Relaxed surfaces of BaSnS2 (P21/c)

Miller indices refer to the conventional cell with roughly a = 6.1 Å, b = 12.2 Å, c = 6.3 Å, beta = 97.0°. A slab's termination, or an adsorbate's site, needn't be the most stable one. Unless it was free, the lattice is the bulk crystal's, which may come from another functional.

A (010) slab (4 Ba, 8 S and 4 Sn atoms), relaxed in r2SCAN:
16
Lattice="6.1406 0 0 -0.6982 6.2721 0 0 0 25.1472" pbc="T T F"
Ba 5.641 1.468 7.956
S 4.828 4.565 7.976
Sn 2.316 4.396 8.138
S 2.58 0.717 8.397
S 2.216 3.843 10.69
Sn 2.686 1.289 10.94
S 5.232 1.449 11.005
Ba 5.259 4.625 11.092
Ba 0.184 1.647 14.055
S 0.21 4.823 14.143
Sn 2.757 4.983 14.207
S 3.226 2.429 14.457
S 2.862 5.555 16.75
Sn 3.126 1.876 17.009
S 0.614 1.707 17.172
Ba -0.198 4.804 17.191

A (210) slab (16 Ba, 32 S and 16 Sn atoms), relaxed in r2SCAN with the first 32 atoms held:
64
Lattice="6.3108 0 0 0.6793 25.3883 0 0 0 30.4624" pbc="T T F"
Sn 5.316 14.215 12.891
Ba 1.586 1.36 12.965
S 2.742 14.547 13.163
S 4.733 1.303 13.371
S 4.733 7.647 13.383
Sn 2.161 17.039 13.591
Ba 4.742 4.453 13.731
S 5.898 16.619 13.676
Ba 1.569 7.508 13.769
S 1.092 20.73 13.824
Sn 4.83 20.31 13.91
S 1.577 4.314 14.117
S 1.578 10.658 14.129
S 4.248 22.802 14.337
Ba 4.725 10.601 14.535
Sn 1.674 23.134 14.609
Sn 4.637 0.787 15.853
Ba 1.586 13.321 15.927
S 2.063 1.119 16.125
S 4.733 13.264 16.333
S 4.733 19.608 16.345
S 5.218 3.191 16.638
Sn 1.481 3.612 16.553
Ba 4.742 16.413 16.693
Ba 1.569 19.469 16.731
S 0.413 7.303 16.786
Sn 4.15 6.882 16.872
S 1.577 16.274 17.079
S 1.578 22.618 17.091
S 3.568 9.375 17.299
Ba 4.725 22.561 17.497
Sn 0.995 9.707 17.571
Sn 5.565 21.927 7.901
S 1.843 22.136 7.967
S 4.999 24.33 8.515
Sn 2.416 24.538 8.557
Ba 2.265 14.506 10.24
S 5.395 14.825 10.394
S 5.374 20.959 10.392
Ba 2.213 21.004 10.759
Sn 4.888 8.557 10.895
S 1.17 8.705 10.922
Ba 5.4 17.854 10.943
S 2.23 17.64 11.059
S 2.232 24.197 11.213
S 4.319 10.99 11.463
Ba 5.383 23.906 11.493
Sn 1.724 11.061 11.61
Sn 4.586 12.86 18.852
Ba 0.928 0.015 18.969
S 1.992 12.932 19
S 4.758 25.112 19.249
S 4.081 6.281 19.403
Ba 0.911 6.068 19.519
S 5.141 15.216 19.541
Sn 1.422 15.365 19.568
Ba 4.097 2.917 19.703
S 0.936 2.962 20.07
S 0.916 9.096 20.069
Ba 4.046 9.415 20.223
Sn 4.574 24.772 21.905
S 1.991 24.979 21.947
S 4.468 1.785 22.495
Sn 0.745 1.995 22.561
